Relaxed structures from a DFT study of interstitial Ti at the Frank partial of interstitial type in Si (Fd-3m)

They can include metastable forms and reference structures, such as a clean host or a free molecule. Learned potentials proposed many of the starting structures, and made any amorphous part.

The defect in the dipole's cell (Si624Ti, charge +1, net moment 1 μB), relaxed in r2SCAN:
625
Lattice="20.0514 -20.3168 -0.0005 20.2121 20.3168 -0.0013 0 0 15.3992" pbc="T T T"
Si 25.354 -12.399 0.013
Si 25.372 -10.058 0.044
Si 18.652 -9.759 0.015
Si 14.121 -9.161 0.004
Si 20.903 -9.008 0.03
Si 14.14 -6.77 0.038
Si 23.3 5.951 0.028
Si 18.8 9.018 0.027
Si 21.043 9.779 0.004
Si 14.33 10.034 0.05
Si 14.35 12.376 0.022
Si 27.657 -9.542 0.084
Si 27.665 -7.165 0.091
Si 20.932 -6.656 0.063
Si 29.949 -6.678 0.082
Si 23.215 -5.964 0.077
Si 16.375 -5.901 0.057
Si 29.964 -4.325 0.137
Si 23.258 -3.584 0.106
Si 16.386 -3.522 0.102
Si 25.552 -2.87 0.127
Si 11.805 -2.811 0.112
Si 18.662 -2.74 0.103
Si 18.67 -0.368 0.147
Si 20.921 0.39 0.117
Si 21 2.762 0.083
Si 14.161 2.883 0.15
Si 27.78 3.046 0.072
Si 16.445 3.597 0.116
Si 23.263 3.572 0.058
Si 16.493 5.971 0.082
Si 9.777 6.551 0.119
Si 18.768 6.668 0.057
Si 12.045 7.118 0.103
Si 12.048 9.494 0.085
Si 25.379 -0.438 0.17
Si 9.755 4.157 0.166
Si 14.175 0.465 0.261
Si 11.914 -0.298 0.417
Si 27.437 0.668 0.583
Si 8.303 -1.334 1.476
Si 6.016 -1.133 1.605
Ti 29.288 -0.635 1.742
Si 5.951 1.128 1.662
Si 33.592 1.102 1.72
Si 31.277 1.302 1.667
Si 22.092 18.354 1.745
Si 19.74 -19.147 1.775
Si 6.391 -4.757 1.843
Si 8.51 -3.628 1.839
Si 35.851 -1.96 1.789
Si 33.727 -1.158 1.754
Si 3.841 1.958 1.752
Si 37.803 1.978 1.769
Si 22.135 16.014 1.841
Si 19.946 19.16 1.773
Si 24.113 -16.06 1.875
Si 17.556 -15.997 1.857
Si 19.751 -15.201 1.868
Si 26.44 -13.255 1.937
Si 13.07 -13.211 1.879
Si 19.754 -12.868 1.902
Si 15.259 -12.236 1.897
Si 21.99 -12.139 1.918
Si 15.274 -9.876 1.927
Si 10.814 -9.553 1.891
Si 17.505 -9.02 1.943
Si 10.861 -7.179 1.886
Si 33.349 -4.772 1.92
Si 35.635 -4.265 1.886
Si 31.149 3.649 1.862
Si 26.595 3.862 1.94
Si 6.358 4.738 1.896
Si 33.29 4.77 1.857
Si 26.652 6.233 1.91
Si 28.83 7.267 1.882
Si 22.19 9.049 1.933
Si 28.886 9.635 1.884
Si 24.414 9.917 1.913
Si 17.714 12.146 1.92
Si 24.43 12.269 1.884
Si 19.944 12.885 1.897
Si 26.617 13.235 1.864
Si 19.944 15.216 1.863
Si 28.744 -10.454 2.014
Si 22.02 -9.801 1.952
Si 24.298 -9.174 1.969
Si 31.02 -7.55 2.023
Si 24.336 -6.805 1.994
Si 17.525 -6.658 1.978
Si 26.622 -6.184 2.01
Si 12.985 -6.025 1.966
Si 19.788 -5.883 1.99
Si 26.72 -3.762 2.021
Si 12.973 -3.592 2.028
Si 19.819 -3.521 2.025
Si 29.055 -3.206 2.04
Si 22.106 -2.781 2.03
Si 15.235 -2.739 2.036
Si 22.016 -0.406 2.045
Si 24.227 0.395 2.046
Si 17.585 2.796 2.044
Si 24.403 2.806 1.986
Si 19.867 3.536 2.018
Si 19.907 5.899 1.985
Si 13.11 6.19 2.032
Si 22.163 6.69 1.963
Si 15.388 6.814 2.006
Si 8.693 7.485 2.029
Si 15.416 9.175 1.976
Si 17.688 9.812 1.952
Si 10.967 10.401 2.016
Si 13.267 13.221 1.95
Si 17.564 0.421 2.098
Si 10.788 3.151 2.126
Si 13.069 3.787 2.067
Si 15.302 -0.345 2.161
Si 10.876 0.716 2.419
Si 27.457 0.834 3.15
Si 8.825 -0.064 3.339
Si 5.036 -1.921 3.551
Si 7.148 1.597 3.582
Si 34.639 1.931 3.623
Si 20.752 -18.34 3.702
Si 32.603 -1.647 3.71
Si 2.882 -1.153 3.661
Si 36.858 -1.149 3.704
Si 30.982 0.069 3.682
Si 2.84 1.158 3.676
Si 36.801 1.164 3.683
Si 18.943 18.352 3.704
Si 20.826 -15.999 3.788
Si 23.043 -15.261 3.802
Si 16.459 -15.228 3.785
Si 16.43 -12.905 3.817
Si 23.077 -12.948 3.839
Si 18.645 -12.094 3.83
Si 11.961 -10.212 3.818
Si 9.713 -6.53 3.803
Si 5.186 -4.209 3.759
Si 9.732 -4.142 3.788
Si 27.795 3.116 3.803
Si 7.44 3.881 3.818
Si 29.955 4.238 3.786
Si 34.5 4.226 3.774
Si 29.987 6.615 3.801
Si 32.128 7.744 3.804
Si 27.739 10.271 3.817
Si 21.054 12.119 3.825
Si 27.788 12.633 3.796
Si 16.625 12.945 3.843
Si 23.263 12.934 3.808
Si 16.658 15.259 3.811
Si 23.229 15.253 3.772
Si 18.869 16.01 3.785
Si 25.357 -12.394 3.861
Si 25.377 -10.051 3.893
Si 18.658 -9.752 3.864
Si 27.661 -9.526 3.931
Si 14.124 -9.156 3.854
Si 20.91 -8.999 3.879
Si 27.672 -7.142 3.937
Si 14.142 -6.766 3.888
Si 20.947 -6.644 3.909
Si 16.379 -5.897 3.907
Si 23.233 -5.947 3.919
Si 32.269 -3.933 3.855
Si 23.304 -3.56 3.94
Si 25.617 -2.83 3.932
Si 25.494 -0.379 3.882
Si 21.018 2.759 3.946
Si 23.285 3.562 3.929
Si 23.312 5.942 3.891
Si 16.494 5.972 3.933
Si 18.769 6.669 3.91
Si 25.533 6.85 3.884
Si 18.8 9.019 3.879
Si 25.567 9.23 3.851
Si 12.047 9.495 3.94
Si 21.044 9.779 3.858
Si 14.329 10.034 3.902
Si 14.351 12.375 3.875
Si 29.95 -6.618 3.965
Si 29.962 -4.243 3.987
Si 16.392 -3.519 3.953
Si 11.805 -2.811 3.964
Si 18.671 -2.738 3.955
Si 18.702 -0.366 4.019
Si 20.97 0.387 4.004
Si 14.162 2.885 4.001
Si 16.446 3.598 3.969
Si 9.753 4.157 4.017
Si 9.776 6.552 3.969
Si 12.044 7.12 3.955
Si 14.174 0.466 4.114
Si 28.829 -0.756 4.156
Si 11.913 -0.298 4.269
Si 8.297 -1.333 5.326
Si 6.01 -1.132 5.455
Si 5.945 1.129 5.512
Si 31.51 1.417 5.535
Si 19.74 -19.144 5.624
Si 35.905 -1.971 5.643
Si 33.81 -1.131 5.614
Si 33.772 1.135 5.579
Si 3.835 1.959 5.603
Si 37.803 1.98 5.621
Si 22.091 18.357 5.597
Si 19.944 19.162 5.626
Si 24.111 -16.059 5.724
Si 17.553 -15.994 5.707
Si 19.749 -15.201 5.716
Si 13.085 -13.191 5.728
Si 15.27 -12.222 5.746
Si 10.814 -9.565 5.745
Si 10.862 -7.187 5.737
Si 6.39 -4.756 5.694
Si 35.647 -4.267 5.74
Si 8.508 -3.628 5.69
Si 31.176 3.705 5.705
Si 6.356 4.74 5.746
Si 33.307 4.801 5.705
Si 28.837 7.235 5.743
Si 28.888 9.612 5.741
Si 24.43 12.271 5.739
Si 19.943 12.887 5.747
Si 26.616 13.237 5.718
Si 19.944 15.217 5.713
Si 22.134 16.018 5.691
Si 26.439 -13.253 5.786
Si 19.753 -12.87 5.752
Si 21.988 -12.142 5.767
Si 15.281 -9.865 5.776
Si 22.016 -9.806 5.801
Si 24.292 -9.18 5.818
Si 17.512 -9.011 5.792
Si 24.323 -6.815 5.844
Si 17.535 -6.65 5.826
Si 12.985 -6.029 5.817
Si 19.801 -5.873 5.837
Si 33.358 -4.768 5.776
Si 24.464 2.783 5.847
Si 26.709 3.65 5.84
Si 19.911 5.897 5.837
Si 26.71 6.086 5.796
Si 22.168 6.685 5.818
Si 22.192 9.046 5.786
Si 15.415 9.175 5.827
Si 17.687 9.813 5.802
Si 24.414 9.919 5.774
Si 17.714 12.147 5.77
Si 13.271 13.226 5.803
Si 28.743 -10.447 5.862
Si 31.023 -7.538 5.883
Si 26.603 -6.197 5.86
Si 26.651 -3.781 5.889
Si 12.974 -3.594 5.878
Si 19.842 -3.509 5.867
Si 22.141 -2.776 5.87
Si 15.236 -2.74 5.885
Si 22.186 -0.399 5.897
Si 24.477 0.39 5.904
Si 17.591 2.794 5.895
Si 19.875 3.534 5.871
Si 13.067 3.787 5.917
Si 13.109 6.19 5.882
Si 15.387 6.814 5.856
Si 8.692 7.49 5.878
Si 10.966 10.409 5.869
Si 28.969 -3.326 6.031
Si 15.304 -0.347 6.011
Si 17.569 0.419 5.95
Si 10.787 3.151 5.975
Si 10.873 0.715 6.269
Si 29.024 -0.965 6.485
Si 8.821 -0.063 7.188
Si 30.977 0.037 7.336
Si 5.032 -1.919 7.403
Si 7.144 1.598 7.431
Si 32.628 -1.624 7.534
Si 2.877 -1.151 7.514
Si 2.833 1.161 7.529
Si 34.704 1.946 7.515
Si 20.743 -18.34 7.559
Si 20.823 -15.999 7.639
Si 16.461 -15.223 7.637
Si 5.185 -4.207 7.609
Si 9.732 -4.145 7.636
Si 36.87 -1.148 7.571
Si 36.846 1.165 7.561
Si 34.504 4.237 7.63
Si 27.789 12.626 7.645
Si 23.228 15.258 7.621
Si 18.872 16.01 7.638
Si 18.952 18.352 7.565
Si 23.041 -15.262 7.652
Si 16.432 -12.901 7.669
Si 23.075 -12.948 7.689
Si 25.355 -12.394 7.712
Si 18.646 -12.095 7.681
Si 11.96 -10.226 7.671
Si 25.375 -10.051 7.743
Si 18.655 -9.755 7.715
Si 14.123 -9.161 7.704
Si 20.905 -9.006 7.729
Si 14.144 -6.769 7.737
Si 9.713 -6.534 7.652
Si 32.278 -3.909 7.698
Si 7.438 3.882 7.667
Si 29.959 4.181 7.655
Si 23.326 5.925 7.74
Si 29.984 6.572 7.66
Si 25.557 6.808 7.723
Si 32.124 7.725 7.657
Si 18.799 9.019 7.727
Si 25.578 9.201 7.693
Si 21.042 9.78 7.706
Si 27.741 10.263 7.667
Si 21.053 12.12 7.674
Si 14.352 12.375 7.727
Si 16.626 12.945 7.696
Si 23.26 12.94 7.656
Si 16.663 15.258 7.666
Si 27.66 -9.526 7.782
Si 27.666 -7.143 7.792
Si 20.936 -6.655 7.76
Si 29.952 -6.641 7.843
Si 23.217 -5.968 7.773
Si 16.381 -5.898 7.755
Si 23.264 -3.59 7.802
Si 16.398 -3.519 7.799
Si 25.553 -2.887 7.823
Si 11.804 -2.813 7.812
Si 18.681 -2.738 7.798
Si 18.737 -0.367 7.849
Si 21.025 0.38 7.827
Si 21.039 2.753 7.79
Si 27.904 2.827 7.761
Si 14.162 2.882 7.848
Si 23.313 3.544 7.777
Si 16.445 3.597 7.816
Si 16.493 5.971 7.781
Si 9.774 6.554 7.818
Si 18.768 6.669 7.757
Si 12.042 7.12 7.804
Si 12.047 9.496 7.79
Si 14.329 10.035 7.752
Si 29.983 -4.272 7.924
Si 25.552 -0.462 7.888
Si 9.752 4.158 7.865
Si 14.171 0.464 7.96
Si 11.911 -0.299 8.116
Si 27.811 0.291 8.1
Si 8.297 -1.334 9.174
Si 6.011 -1.131 9.304
Si 31.417 1.336 9.302
Si 5.942 1.129 9.362
Si 33.7 1.132 9.398
Si 19.748 -19.144 9.495
Si 6.389 -4.756 9.541
Si 8.508 -3.628 9.538
Si 35.886 -1.965 9.5
Si 33.787 -1.129 9.465
Si 3.83 1.958 9.456
Si 37.814 1.981 9.501
Si 22.134 16.022 9.54
Si 22.091 18.36 9.453
Si 19.944 19.163 9.489
Si 24.111 -16.06 9.574
Si 17.551 -15.993 9.56
Si 19.748 -15.201 9.569
Si 26.438 -13.254 9.636
Si 13.079 -13.208 9.58
Si 19.752 -12.871 9.603
Si 15.263 -12.231 9.597
Si 21.987 -12.143 9.618
Si 15.277 -9.873 9.627
Si 10.813 -9.57 9.594
Si 17.507 -9.018 9.643
Si 10.862 -7.19 9.586
Si 33.356 -4.763 9.619
Si 35.646 -4.265 9.59
Si 31.183 3.645 9.557
Si 6.356 4.739 9.595
Si 33.3 4.781 9.565
Si 26.718 6.053 9.646
Si 28.836 7.22 9.593
Si 22.192 9.044 9.629
Si 28.889 9.601 9.59
Si 17.686 9.812 9.65
Si 24.415 9.914 9.606
Si 17.715 12.146 9.62
Si 24.43 12.268 9.579
Si 19.943 12.888 9.596
Si 26.616 13.236 9.563
Si 19.947 15.218 9.564
Si 28.743 -10.451 9.713
Si 22.014 -9.808 9.652
Si 24.29 -9.184 9.67
Si 31.025 -7.553 9.747
Si 24.317 -6.82 9.698
Si 17.528 -6.656 9.677
Si 26.599 -6.208 9.721
Si 12.986 -6.031 9.665
Si 19.792 -5.881 9.689
Si 12.975 -3.595 9.725
Si 19.826 -3.518 9.722
Si 22.116 -2.787 9.73
Si 15.238 -2.741 9.731
Si 17.592 2.793 9.737
Si 24.467 2.756 9.706
Si 19.876 3.531 9.709
Si 26.729 3.601 9.692
Si 19.911 5.895 9.68
Si 13.109 6.184 9.727
Si 22.169 6.683 9.657
Si 15.386 6.812 9.703
Si 8.691 7.488 9.728
Si 15.416 9.173 9.675
Si 10.968 10.397 9.725
Si 13.269 13.229 9.652
Si 26.635 -3.798 9.751
Si 28.918 -3.184 9.841
Si 22.143 -0.41 9.77
Si 15.31 -0.347 9.849
Si 17.577 0.417 9.78
Si 24.414 0.359 9.796
Si 10.786 3.15 9.823
Si 13.066 3.783 9.762
Si 10.871 0.715 10.115
Si 28.813 -0.735 10.194
Si 8.822 -0.063 11.036
Si 30.852 0.033 11.138
Si 5.037 -1.919 11.253
Si 7.146 1.597 11.279
Si 20.75 -18.34 11.423
Si 32.543 -1.618 11.354
Si 2.884 -1.152 11.367
Si 36.852 -1.149 11.427
Si 2.838 1.159 11.388
Si 36.789 1.164 11.412
Si 34.626 1.925 11.356
Si 18.939 18.352 11.422
Si 20.824 -15.998 11.49
Si 23.042 -15.262 11.503
Si 16.455 -15.232 11.492
Si 16.426 -12.909 11.52
Si 23.075 -12.949 11.54
Si 18.64 -12.101 11.531
Si 11.958 -10.23 11.52
Si 9.713 -6.533 11.499
Si 5.185 -4.207 11.457
Si 9.732 -4.144 11.484
Si 32.265 -3.909 11.537
Si 7.438 3.881 11.516
Si 29.954 4.161 11.5
Si 34.496 4.222 11.486
Si 29.987 6.559 11.509
Si 25.543 6.823 11.547
Si 32.121 7.721 11.506
Si 25.572 9.212 11.528
Si 21.04 9.781 11.549
Si 27.739 10.265 11.51
Si 21.053 12.12 11.521
Si 27.788 12.628 11.491
Si 16.628 12.944 11.545
Si 23.259 12.943 11.496
Si 16.665 15.257 11.513
Si 23.227 15.259 11.467
Si 18.873 16.009 11.487
Si 25.356 -12.395 11.562
Si 25.375 -10.053 11.594
Si 18.651 -9.76 11.565
Si 27.661 -9.532 11.634
Si 14.12 -9.164 11.554
Si 20.9 -9.011 11.58
Si 27.663 -7.149 11.645
Si 14.14 -6.772 11.587
Si 20.928 -6.66 11.612
Si 23.209 -5.974 11.626
Si 16.376 -5.901 11.606
Si 21.021 2.755 11.635
Si 23.292 3.55 11.612
Si 23.316 5.931 11.582
Si 16.491 5.97 11.628
Si 18.766 6.669 11.601
Si 18.798 9.019 11.574
Si 12.053 9.476 11.635
Si 14.331 10.031 11.599
Si 14.355 12.372 11.571
Si 29.934 -6.599 11.666
Si 29.954 -4.2 11.723
Si 23.25 -3.598 11.658
Si 16.389 -3.522 11.65
Si 25.538 -2.894 11.684
Si 11.806 -2.813 11.66
Si 18.667 -2.741 11.65
Si 18.701 -0.369 11.699
Si 20.97 0.382 11.674
Si 27.878 2.831 11.659
Si 14.16 2.882 11.695
Si 16.444 3.596 11.66
Si 9.752 4.155 11.715
Si 9.775 6.55 11.667
Si 12.046 7.107 11.651
Si 25.5 -0.47 11.777
Si 14.172 0.463 11.801
Si 11.912 -0.299 11.96
Si 27.746 0.294 12.068
Si 8.303 -1.333 13.023
Si 31.315 1.31 13.144
Si 6.016 -1.132 13.155
Si 5.953 1.128 13.214
Si 19.724 -19.146 13.342
Si 35.836 -1.962 13.343
Si 33.716 -1.14 13.295
Si 33.618 1.12 13.256
Si 3.844 1.959 13.306
Si 37.781 1.976 13.346
Si 22.093 18.356 13.302
Si 19.946 19.161 13.336
Si 24.113 -16.059 13.425
Si 17.552 -15.998 13.41
Si 19.748 -15.204 13.419
Si 13.073 -13.214 13.43
Si 15.258 -12.236 13.448
Si 10.812 -9.565 13.441
Si 10.86 -7.187 13.435
Si 6.391 -4.754 13.389
Si 35.642 -4.267 13.432
Si 8.51 -3.627 13.386
Si 31.158 3.635 13.417
Si 6.357 4.737 13.445
Si 33.289 4.771 13.417
Si 28.834 7.231 13.433
Si 28.888 9.61 13.436
Si 24.405 9.932 13.44
Si 24.426 12.28 13.42
Si 19.945 12.885 13.446
Si 26.616 13.24 13.409
Si 19.945 15.216 13.415
Si 22.135 16.015 13.392
Si 26.439 -13.256 13.486
Si 19.75 -12.873 13.453
Si 21.986 -12.145 13.468
Si 15.274 -9.876 13.477
Si 22.012 -9.81 13.502
Si 24.289 -9.186 13.521
Si 17.504 -9.021 13.493
Si 24.315 -6.821 13.549
Si 17.524 -6.659 13.528
Si 12.984 -6.03 13.515
Si 19.787 -5.884 13.54
Si 33.357 -4.771 13.455
Si 24.424 2.78 13.547
Si 26.661 3.696 13.504
Si 19.903 5.899 13.527
Si 26.688 6.117 13.48
Si 22.157 6.691 13.499
Si 22.187 9.051 13.474
Si 15.417 9.173 13.525
Si 17.688 9.811 13.5
Si 17.716 12.145 13.471
Si 13.268 13.221 13.492
Si 28.744 -10.457 13.562
Si 31.025 -7.566 13.553
Si 26.599 -6.213 13.574
Si 26.638 -3.801 13.601
Si 12.972 -3.595 13.575
Si 19.816 -3.521 13.574
Si 22.103 -2.787 13.582
Si 15.232 -2.741 13.582
Si 22.074 -0.409 13.611
Si 17.55 0.419 13.629
Si 24.314 0.38 13.62
Si 17.581 2.795 13.586
Si 19.862 3.537 13.555
Si 13.069 3.783 13.615
Si 13.111 6.185 13.581
Si 15.388 6.812 13.553
Si 8.693 7.483 13.577
Si 10.969 10.388 13.552
Si 28.934 -3.218 13.696
Si 15.293 -0.347 13.7
Si 10.788 3.149 13.673
Si 10.878 0.714 13.965
Si 28.75 -0.801 14.202
Si 8.828 -0.066 14.887
Si 30.85 -0.027 15.024
Si 5.041 -1.922 15.102
Si 7.154 1.597 15.131
Si 32.544 -1.673 15.23
Si 2.888 -1.154 15.213
Si 2.842 1.158 15.228
Si 34.579 1.917 15.207
Si 20.755 -18.341 15.257
Si 20.826 -16 15.338
Si 16.456 -15.235 15.338
Si 9.712 -6.528 15.349
Si 5.187 -4.21 15.308
Si 9.732 -4.141 15.334
Si 36.836 -1.152 15.26
Si 36.756 1.161 15.26
Si 34.496 4.218 15.331
Si 27.787 12.636 15.339
Si 23.231 15.252 15.32
Si 18.867 16.009 15.336
Si 18.927 18.352 15.259
Si 23.042 -15.263 15.353
Si 23.074 -12.95 15.39
Si 16.425 -12.911 15.369
Si 18.64 -12.1 15.381
Si 11.959 -10.219 15.369
Si 32.259 -3.965 15.381
Si 7.441 3.881 15.367
Si 29.941 4.202 15.351
Si 29.984 6.593 15.36
Si 25.51 6.885 15.375
Si 32.123 7.734 15.355
Si 25.556 9.254 15.366
Si 27.737 10.277 15.355
Si 21.055 12.118 15.373
Si 16.624 12.946 15.393
Si 23.264 12.933 15.352
Si 16.656 15.26 15.362
